Relaxed surfaces of SiCdIn2P4 (I-42m)

Miller indices refer to the conventional cell with roughly a = 5.7 Å, c = 11.3 Å. A slab's termination, or an adsorbate's site, needn't be the most stable one. Unless it was free, the lattice is the bulk crystal's, which may come from another functional.

A (102) slab with H added as an adsorbate (4 Cd, 1 H, 8 In, 16 P and 4 Si atoms, net moment 0.3 μB), relaxed in r2SCAN+rVV10 with the first 16 atoms held:
33
Lattice="5.7845 0 0 0 16.0327 0 0 0 20.726" pbc="T T F"
P 1.33 4.146 5.73
P 1.596 8.315 5.857
P 1.664 11.873 5.914
P 1.168 16.017 6.011
Cd 2.618 2.083 6.453
In 2.616 6.082 6.557
In 2.667 14.121 6.61
Si 2.619 10.035 6.659
In 0.071 12.046 7.918
Si 0.162 0.029 7.986
In 0.232 3.968 8.009
Cd 0.096 7.992 7.99
P 4.593 1.836 8.069
P 4.304 10.039 8.068
P 4.612 14.215 8.173
P 4.363 5.949 8.369
P 1.466 15.968 9.854
P 1.709 4.098 10.143
P 1.722 7.792 10.07
P 1.374 11.92 10.11
In 3.107 1.926 10.206
Si 3.058 5.936 10.24
In 3.009 9.996 10.341
Cd 3.028 13.888 10.284
Cd 5.538 3.89 11.745
In 5.562 7.91 11.655
In 5.49 15.846 11.678
Si 0.074 11.933 11.952
P 4.071 5.961 12.214
P 4.534 10.115 12.339
P 4.468 13.656 12.376
P 4.236 1.821 12.458
H 1.078 11.878 13.052

A (102) slab with H added as an adsorbate (4 Cd, 1 H, 8 In, 16 P and 4 Si atoms, net moment 1 μB), relaxed in r2SCAN+rVV10 with the first 16 atoms held:
33
Lattice="5.7845 0 0 0 16.0327 0 0 0 20.726" pbc="T T F"
P 1.33 4.146 5.73
P 1.596 8.315 5.857
P 1.664 11.873 5.914
P 1.168 16.017 6.011
Cd 2.618 2.083 6.453
In 2.616 6.082 6.557
In 2.667 14.121 6.61
Si 2.619 10.035 6.659
In 0.071 12.046 7.918
Si 0.162 0.029 7.986
In 0.232 3.968 8.009
Cd 0.096 7.992 7.99
P 4.593 1.836 8.069
P 4.304 10.039 8.068
P 4.612 14.215 8.173
P 4.363 5.949 8.369
P 1.493 16.029 9.847
P 1.712 7.778 10.063
P 1.406 11.877 10.128
In 3.131 1.992 10.2
P 1.692 4.105 10.161
Si 3.038 5.93 10.233
Cd 2.936 13.919 10.186
In 3.029 9.934 10.336
In 5.589 0.052 11.685
In 5.565 7.863 11.66
Cd 5.494 3.912 11.771
Si 0.124 11.777 11.937
P 4.715 13.695 12.063
P 4.038 5.969 12.215
P 4.551 10.067 12.383
P 4.18 1.85 12.525
H 4.094 13.617 13.331

A (102) slab with H added as an adsorbate (4 Cd, 1 H, 8 In, 16 P and 4 Si atoms, net moment 1 μB), relaxed in r2SCAN+rVV10 with the first 16 atoms held:
33
Lattice="5.7845 0 0 0 16.0327 0 0 0 20.726" pbc="T T F"
P 1.33 4.146 5.73
P 1.596 8.315 5.857
P 1.664 11.873 5.914
P 1.168 16.017 6.011
Cd 2.618 2.083 6.453
In 2.616 6.082 6.557
In 2.667 14.121 6.61
Si 2.619 10.035 6.659
In 0.071 12.046 7.918
Si 0.162 0.029 7.986
In 0.232 3.968 8.009
Cd 0.096 7.992 7.99
P 4.593 1.836 8.069
P 4.304 10.039 8.068
P 4.612 14.215 8.173
P 4.363 5.949 8.369
P 1.492 15.944 9.848
In 3.056 1.927 10.115
P 1.728 4.099 10.142
P 1.699 7.77 10.062
P 1.372 11.909 10.143
Si 3.042 5.948 10.223
In 2.987 9.961 10.339
Cd 3.057 13.846 10.29
In 5.547 7.919 11.649
In 5.582 15.565 11.648
Cd 5.58 4.144 11.745
Si 0.015 11.87 11.925
P 4.596 1.799 12.159
P 4.004 6.016 12.235
P 4.53 10.083 12.358
P 4.46 13.571 12.479
H 3.661 1.712 13.219

A (102) slab with H added as an adsorbate (4 Cd, 1 H, 8 In, 16 P and 4 Si atoms, net moment 1 μB), relaxed in r2SCAN+rVV10 with the first 16 atoms held:
33
Lattice="5.7845 0 0 0 16.0327 0 0 0 20.726" pbc="T T F"
P 1.33 4.146 5.73
P 1.596 8.315 5.857
P 1.664 11.873 5.914
P 1.168 16.017 6.011
Cd 2.618 2.083 6.453
In 2.616 6.082 6.557
In 2.667 14.121 6.61
Si 2.619 10.035 6.659
In 0.071 12.046 7.918
Si 0.162 0.029 7.986
In 0.232 3.968 8.009
Cd 0.096 7.992 7.99
P 4.593 1.836 8.069
P 4.304 10.039 8.068
P 4.612 14.215 8.173
P 4.363 5.949 8.369
P 1.469 16.003 9.857
P 1.724 4.091 10.146
P 1.622 7.76 10.099
In 3.13 1.938 10.211
Si 2.988 5.972 10.178
P 1.406 11.868 10.161
Cd 2.962 13.922 10.233
In 3.008 9.853 10.31
Si 5.499 11.895 11.571
In 5.49 15.814 11.647
Cd 5.59 3.643 11.769
P 4.408 5.941 11.889
In 0.181 7.982 12.226
P 4.521 10.101 12.336
P 4.468 13.626 12.362
P 4.199 1.713 12.507
H 1.077 7.715 13.682

A (102) slab (4 Cd, 8 In, 16 P and 4 Si atoms), relaxed in r2SCAN+rVV10 with the first 16 atoms held:
32
Lattice="5.7845 0 0 0 16.0327 0 0 0 20.726" pbc="T T F"
P 1.33 4.146 5.73
P 1.596 8.315 5.857
P 1.664 11.873 5.914
P 1.168 16.017 6.011
Cd 2.618 2.083 6.453
In 2.616 6.082 6.557
In 2.667 14.121 6.61
Si 2.619 10.035 6.659
In 0.071 12.046 7.918
Si 0.162 0.029 7.986
In 0.232 3.968 8.009
Cd 0.096 7.992 7.99
P 4.593 1.836 8.069
P 4.304 10.039 8.068
P 4.612 14.215 8.173
P 4.363 5.949 8.369
P 1.473 16.003 9.857
P 1.718 7.743 10.052
In 3.121 1.955 10.218
P 1.701 4.09 10.157
Si 3.055 5.898 10.241
P 1.407 11.915 10.159
Cd 2.994 13.953 10.237
In 2.964 9.911 10.31
In 5.558 7.833 11.615
Si 5.507 11.921 11.568
In 5.507 15.873 11.665
Cd 5.512 3.844 11.776
P 4.06 5.94 12.216
P 4.554 10.081 12.313
P 4.487 13.641 12.375
P 4.224 1.775 12.495
